Relaxed structures: amorphous SiO2/HfO2 with an oxide layer of 75% Ac and 25% Zr

Each slab has the added oxide between SiO2 below and HfO2 above. Learned potentials melted, quenched and relaxed it. DFT then relaxed only its middle, for up to 12 steps.

A slab (Ac6Hf24O109Si24Zr2), relaxed in r2SCAN:
165
Lattice="10.5 0 0 0 10.5 0 0 0 30" pbc="T T F"
O 3.696 0.195 5.407
O 1.957 2.213 5.445
O 0.95 10.071 5.494
O 6.264 9.827 5.607
O 7.103 7.134 5.78
O 8.821 9.131 5.79
Si 2.177 0.62 5.867
O 6.562 4.452 5.875
O 9.173 5.46 5.871
O 1.336 4.87 5.961
O 0.394 7.495 6.122
O 3.919 3.954 6.22
Si 7.304 8.705 6.235
Si 5.102 0.3 6.263
Si 2.313 3.588 6.311
Si 7.601 5.665 6.317
Si 10.387 9.056 6.278
O 5.554 1.892 6.383
Si 0.138 5.901 6.472
Si 5.445 3.518 6.677
O 2.238 0.575 7.475
O 4.855 10.169 7.748
O 6.982 8.707 7.849
O 10.259 9.547 7.821
O 2.057 3.175 7.859
O 7.612 5.646 7.94
O 0.058 5.784 8.086
O 5.776 3.847 8.267
Si 1.889 1.726 8.543
Si 5.565 8.991 8.613
O 4.657 7.613 8.653
O 0.335 1.472 8.939
O 2.959 5.649 8.989
Si 6.919 4.729 9.071
Si 10.296 10.442 9.149
Si 1.31 5.872 9.21
O 1.304 7.437 9.6
Si 4.327 6.355 9.663
O 2.908 1.691 9.805
O 5.784 5.616 9.897
O 8.936 0.205 9.991
O 7.851 3.819 9.962
O 5.841 9.444 10.135
O 0.772 9.773 10.258
O 0.741 5.011 10.45
O 7.84 7.795 10.943
Si 0.936 8.309 10.882
O 3.96 6.775 11.193
Si 3.161 2.376 11.264
O 2.806 3.922 11.338
Si 6.82 8.995 11.383
Si 8.811 0.663 11.582
Si 8.135 3.783 11.561
O 4.761 2.255 11.656
O 10.253 7.591 11.734
O 8.838 2.315 11.76
O 8.749 5.289 11.811
Si 1.428 4.609 11.89
O 2.176 8.422 11.934
O 7.391 10.44 11.916
Si 8.763 6.919 11.988
O 2.413 1.49 12.368
O 6.813 3.7 12.483
Si 3.039 7.079 12.497
O 9.888 0.123 12.642
O 5.887 8.503 12.56
O 1.917 5.947 12.685
Ac 4.024 10.139 12.68
O 0.55 3.714 12.835
Si 5.49 2.924 12.986
O 8.424 7.287 13.502
O 4.554 4.004 13.76
O 3.703 7.622 13.835
Ac 0.589 1.652 14.023
O 5.699 1.704 14.012
O 2.065 9.974 14.41
Ac 10.382 8.326 14.709
Ac 6.279 7.702 14.872
O 4.925 9.871 14.855
Si 4.801 4.496 15.313
O 6.189 5.304 15.427
O 0.461 6.152 15.53
O 9.071 2.718 15.723
O 3.476 5.333 15.743
Hf 3.222 9.344 15.907
Hf 5.46 1.042 15.957
O 10.137 10.482 15.963
O 7.217 0.166 16.249
O 4.86 3.14 16.278
O 8.423 7.515 16.256
Ac 8.81 5.012 16.549
O 3.662 0.521 16.711
Zr 8.897 1.128 16.837
Hf 1.918 5.879 16.794
O 1.721 8.178 16.866
O 4.698 8.227 16.918
O 0.695 4.324 17.33
O 5.901 1.538 18.182
O 6.542 4.274 18.288
O 10.316 1.914 18.406
Zr 4.85 3.294 18.419
O 3.057 4.434 18.368
Ac 8.316 8.392 18.432
O 10.424 6.841 18.498
O 2.994 6.848 18.611
O 3.01 1.96 18.695
O 6.426 6.869 18.673
O 8.337 0.28 18.809
Hf 1.401 3.166 18.765
Hf 4.785 8.079 18.879
Hf 1.423 8.225 18.936
O 3.105 9.414 19.387
O 8.681 4.655 19.509
O 0.088 9.565 19.533
O 6.068 9.466 19.579
Hf 6.613 0.807 19.914
Hf 6.779 5.426 19.964
Hf 9.916 0.859 20.066
Hf 3.092 0.714 20.184
O 4.888 4.446 20.223
Hf 3.158 5.563 20.199
Hf 10.087 5.789 20.217
O 1.241 4.488 20.262
O 4.823 1.625 20.628
O 1.301 1.66 20.61
O 8.373 6.954 20.631
O 8.242 1.804 20.73
O 4.624 7.011 20.655
O 1.395 7.087 20.668
O 3.05 0.546 22.3
O 6.554 0.546 22.3
O 10.053 0.545 22.301
O 3.057 5.797 22.3
O 6.559 5.796 22.296
O 10.054 5.795 22.299
O 3.058 3.073 22.5
O 6.56 3.075 22.497
O 10.057 3.074 22.498
O 3.057 8.325 22.494
O 6.556 8.324 22.491
O 10.057 8.323 22.494
Hf 1.306 1.962 22.785
Hf 4.809 1.963 22.784
Hf 8.307 1.961 22.786
Hf 1.307 7.213 22.781
Hf 4.806 7.212 22.779
Hf 8.307 7.212 22.779
Hf 3.058 4.548 23.886
Hf 10.057 4.548 23.886
Hf 6.56 4.551 23.884
Hf 3.056 9.799 23.884
Hf 6.555 9.796 23.883
Hf 10.055 9.798 23.884
O 1.304 0.593 24.258
O 4.804 0.594 24.256
O 8.305 0.594 24.261
O 1.306 3.401 24.314
O 4.811 3.404 24.311
O 8.308 3.405 24.311
O 1.308 5.843 24.255
O 4.809 5.844 24.253
O 8.307 5.847 24.257
O 1.306 8.652 24.306
O 4.807 8.652 24.307
O 8.304 8.653 24.303

A slab (Ac6Hf24O109Si24Zr2), relaxed in r2SCAN:
165
Lattice="10.5 0 0 0 10.5 0 0 0 30" pbc="T T F"
O 8.274 3.358 5.494
O 6.327 1.685 5.575
O 5.627 4.313 5.809
O 10.084 5.055 5.903
O 4.597 10.316 5.935
O 1.891 0.118 6.034
Si 6.782 3.162 6.065
O 0.167 2.249 6.208
Si 9.652 3.538 6.35
O 9.786 10.264 6.335
O 1.067 7.062 6.356
O 9.02 7.674 6.375
O 7.184 9.766 6.437
Si 5.993 0.391 6.503
O 3.271 8.268 6.575
Si 0.534 0.724 6.737
O 3.303 5.57 6.65
Si 10.114 6.482 6.713
Si 3.222 9.884 6.655
Si 8.67 9.215 6.866
Si 4.653 4.762 7.075
Si 2.508 6.942 7.067
O 6.888 3.154 7.694
O 4.352 3.371 7.911
O 9.363 3.619 7.933
O 5.704 0.952 8.027
O 5.41 5.811 8.041
O 3.261 10.345 8.207
O 9.987 6.098 8.305
O 0.81 0.624 8.367
Si 5.638 2.513 8.5
O 8.748 9.251 8.487
O 2.224 7.022 8.66
Si 9.175 4.836 8.972
O 6.569 7.898 8.985
O 7.698 5.417 9.236
Si 6.348 6.304 9.241
Si 2.168 0.381 9.257
Si 7.553 9.065 9.618
O 2.751 1.822 9.752
O 1.922 4.24 9.801
Si 2.105 5.882 9.899
O 6.662 10.378 9.93
O 5.679 2.397 10.084
O 9.752 4.445 10.419
O 3.582 6.048 10.431
O 2.275 9.914 10.568
Si 2.317 2.975 10.82
O 5.959 6.276 10.828
Si 6.05 1.014 10.876
O 1.068 6.247 11.09
O 8.162 8.889 11.09
Si 4.556 6.713 11.481
O 4.679 0.423 11.578
Si 10.176 5.524 11.554
O 9.147 6.722 11.623
O 4.311 8.316 11.554
Si 3.535 9.729 11.649
O 1.291 2.126 11.787
O 3.492 3.549 11.837
O 7.128 1.58 11.909
Si 9.069 8.218 12.249
O 10.47 9.042 12.373
Zr 0.646 0.4 12.768
O 4.265 6.011 12.909
O 10.176 4.767 12.973
O 2.784 9.957 13.044
Si 3.919 4.426 13.196
O 9.244 0.991 13.333
Si 7.743 1.648 13.39
O 8.425 8.065 13.704
O 8.094 3.19 13.937
O 5.196 3.715 13.898
O 2.713 4.224 14.241
Si 9.271 4.338 14.258
O 6.646 1.02 14.392
Ac 3.837 1.578 14.367
O 1.217 0.568 14.61
O 8.437 5.511 14.987
O 10.283 3.694 15.313
Zr 8.993 7.596 15.603
Ac 2.368 8.807 15.717
O 4.179 10.297 15.796
O 8.889 9.555 15.9
Ac 9.715 1.336 15.97
Ac 6.378 4.17 16.065
Ac 1.802 4.433 16.419
Ac 6.463 9.985 16.395
O 0.403 7.254 16.465
O 4.144 2.921 16.634
O 3.919 7.25 16.596
O 7.385 7.458 16.712
O 7.429 2.015 16.904
O 1.136 2.071 17.11
O 2.166 8.745 18.343
O 5.819 6.058 18.416
O 9.278 6.052 18.435
O 9.44 0.859 18.536
O 2.267 6.155 18.457
Hf 4.125 7.274 18.525
O 5.858 8.645 18.547
Hf 4.154 2.375 18.585
O 6.005 3.478 18.566
O 9.279 8.579 18.605
O 9.412 3.325 18.686
O 2.361 3.555 18.705
Hf 0.474 7.295 18.675
O 5.586 0.873 18.799
Hf 7.584 7.261 18.771
Hf 7.682 2.107 18.916
Hf 0.717 2.072 19.04
O 2.772 1.002 19.19
Hf 5.83 4.79 20.118
Hf 9.329 4.754 20.098
Hf 2.231 9.813 20.08
Hf 5.945 9.875 20.131
Hf 9.359 9.956 20.067
Hf 2.329 4.899 20.166
O 7.631 0.576 20.283
O 0.536 5.92 20.255
O 7.572 5.883 20.311
O 4.089 5.971 20.253
O 0.587 0.538 20.387
O 4.196 3.349 20.51
O 0.59 8.531 20.489
O 7.547 8.571 20.53
O 4.071 8.875 20.464
O 0.629 3.414 20.625
O 7.591 3.368 20.592
O 2.344 4.52 22.233
O 5.846 4.525 22.234
O 9.337 4.525 22.235
O 2.344 9.769 22.228
O 5.845 9.773 22.23
O 9.336 9.774 22.229
O 2.347 1.994 22.424
O 5.849 1.996 22.429
O 9.347 1.998 22.427
O 2.347 7.243 22.425
O 5.847 7.246 22.43
O 9.346 7.246 22.427
Hf 0.597 3.109 22.715
Hf 4.098 3.11 22.715
Hf 7.597 3.114 22.718
Hf 0.597 8.358 22.711
Hf 4.099 8.358 22.712
Hf 7.596 8.363 22.715
Hf 2.347 0.522 23.811
Hf 5.848 0.523 23.815
Hf 9.346 0.524 23.813
Hf 2.347 5.773 23.815
Hf 5.848 5.774 23.819
Hf 9.345 5.775 23.818
O 0.599 1.669 24.24
O 4.096 1.669 24.241
O 7.598 1.671 24.241
O 0.596 4.479 24.186
O 4.097 4.478 24.188
O 7.595 4.481 24.197
O 0.598 6.921 24.241
O 4.096 6.921 24.242
O 7.598 6.922 24.244
O 0.595 9.728 24.181
O 4.096 9.728 24.183
O 7.595 9.73 24.191

A slab (Ac6Hf24O109Si24Zr2), relaxed in r2SCAN:
165
Lattice="10.5 0 0 0 10.5 0 0 0 30" pbc="T T F"
O 8.019 7.15 5.439
O 6.321 9.27 5.544
O 5.318 6.712 5.691
O 4.869 4.063 5.832
O 8.17 0.663 5.894
Si 6.573 7.713 6.017
O 5.598 1.404 6.066
O 0.346 6.641 6.086
O 3.066 2.214 6.244
Si 6.651 0.181 6.331
O 2.818 5.676 6.337
Si 4.449 5.534 6.431
O 0.367 1.914 6.482
Si 9.285 6.987 6.477
Si 4.62 2.615 6.564
O 8.524 3.012 6.663
Si 9.27 1.555 6.759
O 1.88 10.378 6.809
Si 1.857 1.486 7.041
Si 1.638 6.504 7.088
O 9.398 8.479 7.13
O 8.886 5.684 7.36
O 2.342 7.92 7.408
O 6.735 7.722 7.637
Si 8.494 4.187 7.776
O 6.513 10.289 7.929
O 4.791 5.529 8.027
Si 1.972 9.331 8.043
O 9.37 0.597 8.082
O 4.869 2.918 8.165
Si 9.541 9.507 8.386
O 7.057 4.287 8.476
O 2.27 1.735 8.629
O 1.124 5.967 8.554
Si 6.81 8.898 8.746
O 9.59 3.572 8.804
Si 5.484 4.293 8.821
O 0.569 9.319 8.879
O 3.149 9.835 9.035
O 8.337 9.021 9.361
Si 2.903 0.77 9.842
O 5.83 8.931 10.019
Si 1.127 5.576 10.089
O 1.341 3.951 10.228
Si 10.191 3.752 10.306
O 5.085 4.476 10.34
O 4.452 0.783 10.468
O 10.042 5.451 10.609
O 2.025 6.517 11.005
O 1.896 0.888 11.068
Si 5.056 9.888 11.077
O 6.905 6.2 11.428
O 9.687 3.002 11.607
Si 5.626 5.308 11.617
O 3.968 8.93 11.89
O 4.283 6.053 12.27
Si 2.7 6.455 12.475
O 5.834 10.177 12.536
O 5.866 4.135 12.728
Ac 8.626 5.408 12.82
Ac 0.773 1.45 13.012
O 2.258 7.756 13.327
O 2.298 5.157 13.383
Si 4.619 9.381 13.363
O 0.126 9.618 13.605
Zr 4.114 4.172 13.756
O 10.361 6.876 13.769
O 2.97 2.37 13.948
Si 0.789 8.2 13.955
O 3.626 10.181 14.319
O 5.137 8.134 14.364
O 7.512 6.75 14.733
O 4.955 5.353 14.991
O 0.342 3.258 15.069
O 8.469 4.141 15.098
O 9.099 1.323 15.168
Si 6.415 7.803 15.332
Si 3.337 2.253 15.552
Si 9.39 2.839 15.634
O 1.095 8.333 15.573
O 4.956 2.216 15.675
Ac 1.084 5.554 15.814
O 7.023 9.221 15.766
O 3.02 3.885 15.902
Ac 9.282 9.592 16.118
Hf 7.806 5.528 16.446
Ac 3.215 9.284 16.433
O 2.543 1.292 16.575
O 9.531 6.592 16.828
O 6.135 6.938 16.766
Hf 4.507 4.959 16.878
O 3.096 6.562 16.934
O 6.41 4.263 17.1
O 9.103 2.914 17.264
Ac 6.317 1.888 17.66
O 8.441 0.448 18.327
O 4.182 3.267 18.283
O 4.335 0.432 18.407
O 1.111 8.234 18.508
O 8.053 8.298 18.538
O 1.012 0.438 18.55
O 1.112 3 18.562
O 1.064 5.703 18.614
O 7.97 5.73 18.61
O 4.537 8.3 18.57
Hf 2.76 1.796 18.788
Hf 9.963 1.788 18.829
O 4.638 5.774 18.819
Zr 9.822 7.051 18.89
Hf 2.792 7.014 18.988
Hf 6.297 7.188 18.968
O 6.398 3.324 19.893
O 9.622 3.312 20.115
Hf 1.065 4.363 20.118
Hf 1.074 9.63 20.126
Hf 4.595 9.777 20.094
Hf 8.05 9.789 20.061
Hf 4.581 4.261 20.158
Hf 7.965 4.496 20.214
O 9.811 8.586 20.306
O 2.827 3.22 20.393
O 2.817 8.55 20.374
O 6.319 8.57 20.379
O 6.333 0.534 20.47
O 2.798 0.587 20.523
O 9.8 0.625 20.573
O 2.764 5.75 20.582
O 9.802 5.818 20.566
O 6.35 5.854 20.631
O 1.055 4.682 22.24
O 4.55 4.684 22.242
O 8.06 4.686 22.242
O 1.05 9.933 22.235
O 4.56 9.934 22.236
O 8.055 9.936 22.235
O 1.059 1.961 22.423
O 4.553 1.962 22.428
O 8.056 1.961 22.428
O 1.056 7.208 22.433
O 4.555 7.21 22.43
O 8.053 7.21 22.431
Hf 2.805 0.844 22.714
Hf 6.305 0.845 22.716
Hf 9.807 0.842 22.715
Hf 2.805 6.091 22.725
Hf 6.304 6.094 22.722
Hf 9.805 6.091 22.725
Hf 1.058 3.426 23.821
Hf 4.554 3.427 23.823
Hf 8.058 3.427 23.821
Hf 1.055 8.677 23.819
Hf 4.556 8.678 23.819
Hf 8.055 8.681 23.82
O 2.805 2.274 24.248
O 6.305 2.28 24.244
O 9.809 2.277 24.241
O 2.801 4.717 24.198
O 6.305 4.72 24.193
O 9.81 4.72 24.199
O 6.304 7.531 24.248
O 9.803 7.53 24.248
O 2.803 9.968 24.182
O 6.307 9.973 24.191
O 9.804 9.971 24.19
O 2.807 7.528 24.251

A slab (Ac6Hf24O109Si24Zr2), relaxed in r2SCAN:
165
Lattice="10.5 0 0 0 10.5 0 0 0 30" pbc="T T F"
O 5.676 0.878 5.252
O 5.989 3.707 5.384
O 4.788 8.552 5.467
O 7.83 5.786 5.659
O 5.156 6.067 6.014
Si 5.959 2.256 6.134
O -0.001 6.681 6.106
O 2.629 6.923 6.146
Si 5.198 10.013 6.071
Si 6.423 5.077 6.16
Si 4.192 7.309 6.373
O 2.158 2.069 6.528
O 1.403 4.589 6.523
Si 8.938 6.659 6.514
O 8.448 8.192 6.507
O 8.978 0.225 6.742
O 3.774 10.405 6.74
O 7.445 2.252 6.757
Si 1.363 6.176 6.846
O 10.113 2.678 7.05
O 6.44 9.789 7.092
O 4.737 2.256 7.234
Si 1.163 3.161 7.21
Si 3.377 1.341 7.324
Si 8.029 9.513 7.3
Si 8.837 1.728 7.354
O 6.666 4.734 7.754
O 8.926 6.031 8.024
O 4.245 7.67 7.971
O 1.363 6.406 8.474
O 6.693 7.176 8.595
Si 7.486 5.762 8.708
O 2.813 1.052 8.821
O 1.645 3.34 8.765
O 8.263 9.516 8.91
O 8.643 1.626 8.962
Si 5.213 7.354 9.212
Si 8.203 0.33 9.834
Si 2.187 2.211 9.796
O 0.321 8.406 9.825
Si 1.318 7.083 9.939
O 7.614 5.288 10.239
O 5.264 8.692 10.188
O 5.107 6.064 10.254
O 6.712 0.514 10.417
O 2.775 7.5 10.386
O 0.933 1.747 10.718
O 3.371 2.615 10.846
O 9.238 10.383 10.992
Si 10.342 9.207 11.13
Si 6.356 5.507 11.243
O 0.647 6.169 11.181
Si 5.729 9.949 11.158
O 4.343 0.235 11.546
O 5.983 4.094 11.918
O 1.08 9.923 11.883
Si 3.74 1.63 12.107
Si 0.937 1.022 12.182
O 9.769 8.1 12.189
O 6.486 6.56 12.427
Ac 3.929 7.464 12.387
O 6.34 9.326 12.481
Si 0.278 6.807 12.657
O 2.351 1.365 12.911
O 10.189 1.31 13.137
O 4.725 2.328 13.172
Si 5.202 3.885 13.326
O 1.602 7.437 13.331
O 3.987 4.999 13.486
O 9.851 6.123 13.788
Ac 7.856 8.03 13.834
O 3.922 8.778 14.438
O 5.945 3.968 14.755
Hf 9.867 1.03 15.08
O 9.752 9.537 15.116
O 0.157 3.046 15.273
O 2.961 3.081 15.482
Zr 3.581 5.037 15.532
Ac 1.631 8.687 15.525
O 6.409 9.123 15.62
O 5.049 6.81 15.742
Si 4.924 8.51 15.677
O 1.998 6.061 15.844
O 1.244 0.932 16.003
Si 1.531 2.562 16.047
O 8.197 1.178 16.126
Ac 10.066 5.279 16.199
O 8.068 6.847 16.294
Ac 6.157 2.232 16.46
O 4.079 9.085 16.932
Zr 6.47 5.979 17.091
O 7.702 4.183 17.203
O 4.791 4.529 17.18
O 1.388 3.367 17.445
Ac 8.25 9.19 17.54
O 0.236 8.204 17.564
O 6.054 7.638 18.351
O 6.181 10.435 18.68
O 9.896 5.229 18.887
O 2.809 7.921 18.936
Hf 4.513 9.12 18.928
O 2.72 10.414 18.879
O 9.949 10.412 18.899
O 9.755 2.735 19
O 2.734 5.214 19.011
O 6.073 2.69 19.071
O 6.401 5.278 19.094
Hf 1.082 9.127 19.12
Hf 4.515 4.159 19.179
Hf 8.072 3.846 19.272
Hf 1.079 3.803 19.357
O 3.246 2.71 19.546
O 8.215 7.622 20.018
Hf 6.46 1.007 20.393
Hf 9.744 1.197 20.419
Hf 2.786 6.602 20.443
Hf 6.422 6.773 20.426
Hf 2.68 1.077 20.505
Hf 9.768 6.457 20.493
O 0.876 7.664 20.503
O 4.691 7.813 20.578
O 1.019 2.314 20.693
O 7.988 2.364 20.656
O 4.565 0.129 20.839
O 4.552 5.213 20.915
O 8.111 5.15 20.94
O 8.036 10.392 20.933
O 1.06 5.162 20.966
O 1.045 10.328 20.95
O 2.807 1.085 22.586
O 6.307 1.089 22.586
O 9.8 1.09 22.587
O 2.808 6.335 22.585
O 6.306 6.338 22.585
O 9.799 6.339 22.585
O 2.812 3.809 22.777
O 6.312 3.812 22.782
O 9.811 3.813 22.783
O 2.812 9.06 22.778
O 6.313 9.062 22.783
O 9.81 9.064 22.783
Hf 1.062 4.926 23.069
Hf 4.561 4.927 23.069
Hf 8.06 4.929 23.072
Hf 1.062 10.176 23.07
Hf 4.563 10.176 23.071
Hf 8.06 10.179 23.074
Hf 2.812 2.34 24.169
Hf 6.311 2.341 24.172
Hf 9.81 2.343 24.172
Hf 2.812 7.589 24.168
Hf 6.312 7.589 24.171
Hf 9.81 7.592 24.171
O 1.058 1.047 24.539
O 4.562 1.046 24.542
O 8.057 1.05 24.547
O 1.058 6.297 24.537
O 4.561 6.295 24.541
O 8.056 6.299 24.544
O 1.064 3.488 24.596
O 4.559 3.488 24.596
O 8.063 3.491 24.598
O 1.064 8.737 24.595
O 4.561 8.738 24.597
O 8.063 8.74 24.598

A slab (Ac6Hf24O109Si24Zr2), relaxed in r2SCAN:
165
Lattice="10.5 0 0 0 10.5 0 0 0 30" pbc="T T F"
O 1.223 1.496 5.447
O 0.797 4.043 5.439
O 8.543 4.627 5.415
O 10.306 6.548 5.437
O 3.434 2.932 5.731
O 5.775 4.204 5.676
O 0.224 9.252 5.775
Si 10.056 5 5.92
Si 1.808 2.898 6.055
Si 1.114 0.074 6.228
Si 7.151 4.893 6.239
O 6.842 6.506 6.271
O 2.092 7.518 6.268
Si 0.482 7.724 6.319
O 2.669 10.062 6.281
Si 4.738 3.371 6.633
O 4.549 8.046 6.577
Si 3.081 8.616 6.915
Si 5.918 7.465 7.208
O 5.706 2.26 7.404
O 0.391 0.531 7.596
O 10.038 4.964 7.551
O 1.788 3.089 7.693
O 7.397 4.171 7.686
O 6.677 8.809 7.69
O 8.363 1.619 7.781
O 4.088 4.281 7.83
O 0.072 7.45 7.895
Si 7.131 2.637 8.171
Si 9.507 0.617 8.403
O 5.611 6.534 8.501
O 2.691 8.867 8.481
O 8.942 9.605 8.508
Si 2.647 4.184 8.565
O 1.87 5.605 8.555
Si 0.286 5.98 8.576
Si 7.537 9.067 9.036
O 6.721 2.443 9.727
O 6.8 10.297 9.832
O 3.097 3.576 9.944
O 9.674 1.054 10
Si 5.858 7.069 10.014
O 7.378 7.784 10.03
Si 3.171 8.642 10.017
O 0.042 6.157 10.196
O 4.735 8.228 10.243
O 2.946 10.155 10.565
Si 6.467 1.135 10.664
O 2.34 7.396 10.662
O 5.823 5.845 11.022
Si 1.295 6.328 11.313
O 5.024 1.085 11.44
Si 2.924 3.653 11.52
Si 9.287 1.415 11.559
Si 3.411 0.679 11.729
O 1.7 4.739 11.656
O 7.623 1.31 11.805
O 2.626 2.108 11.888
O 9.808 2.851 11.989
O 4.225 4.193 12.294
Si 5.306 5.43 12.523
O 9.804 0.291 12.649
O 0.939 6.86 12.771
O 8.997 5.542 13.033
O 3.022 10.337 13.038
Ac 9.414 8.091 13.07
O 4.689 6.718 13.215
Zr 10.351 4.17 13.443
O 6.463 4.713 13.383
O 7.307 7.602 13.961
Ac 6.229 2.283 14.173
Si 9.812 0.652 14.343
O 5.176 9.862 14.262
Si 3.765 0.135 14.473
O 1.585 4.568 14.495
O 3.92 1.748 14.569
O 0.42 1.77 14.696
O 8.365 1.28 14.757
Hf 7.854 5.483 14.823
Hf 5.446 7.828 14.75
O 9.86 9.674 15.011
O 9.398 4.074 15.15
O 9.905 6.73 15.376
O 3.377 7.216 15.52
Zr 1.493 6.333 15.568
O 2.857 10.235 15.75
O 7.014 3.897 15.836
O 6.403 6.482 15.927
Ac 2.168 2.632 16.205
O 5.207 8.86 16.589
O 6.121 1.33 16.657
O 1.251 8.056 16.848
Ac 8.646 2.562 16.934
O 4.468 3.555 16.861
Hf 3.128 8.647 16.971
O 1.824 5.103 17.13
Ac 9.33 8.249 17.144
Si 5.339 2.413 17.57
O 8.441 5.638 17.898
Ac 5.835 5.582 17.994
O 0.37 1.933 18.122
Hf 5.8 9.949 18.197
O 7.028 8.233 18.36
O 4.335 1.504 18.506
O 6.418 3.118 18.632
O 3.659 6.954 18.608
O 3.866 9.508 18.659
O 7.446 0.594 18.786
O 0.399 6.713 18.959
Hf 2.235 5.515 19.092
Hf 9.508 5.28 19.451
O 8.872 3.344 19.596
O 3.667 4.187 19.596
O 0.79 4.228 19.814
O 9.271 8.886 19.828
Hf 0.271 2.271 20.049
Hf 7.457 1.953 20.182
Hf 3.859 2.384 20.311
Hf 3.861 8.219 20.288
O 5.712 9.357 20.31
Hf 7.317 8.149 20.351
O 2.066 9.182 20.406
Hf 0.478 8.112 20.453
O 5.774 6.761 20.642
O 2.103 1.587 20.718
O 8.917 6.511 20.849
O 2.223 6.65 20.836
O 9.225 1.19 20.852
O 5.605 1.57 20.88
O 0.377 2.602 22.464
O 3.884 2.599 22.459
O 7.389 2.599 22.459
O 0.387 7.854 22.473
O 3.893 7.853 22.464
O 7.388 7.852 22.468
O 3.888 5.325 22.65
O 0.383 0.074 22.665
O 3.884 0.073 22.658
O 7.387 0.071 22.66
O 0.385 5.328 22.662
O 7.387 5.324 22.659
Hf 2.134 1.191 22.947
Hf 5.636 1.187 22.941
Hf 9.133 1.191 22.948
Hf 2.138 6.444 22.948
Hf 5.638 6.443 22.947
Hf 9.135 6.444 22.954
Hf 0.383 3.856 24.048
Hf 3.886 3.856 24.041
Hf 7.384 3.851 24.045
Hf 0.385 9.107 24.058
Hf 3.886 9.105 24.051
Hf 7.385 9.104 24.055
O 2.133 2.564 24.415
O 5.636 2.56 24.41
O 9.131 2.561 24.421
O 2.144 7.812 24.423
O 5.636 7.809 24.424
O 9.134 7.811 24.43
O 2.139 5.004 24.47
O 5.633 5.002 24.471
O 9.133 5.003 24.478
O 2.135 10.255 24.478
O 5.635 10.253 24.474
O 9.133 10.255 24.482
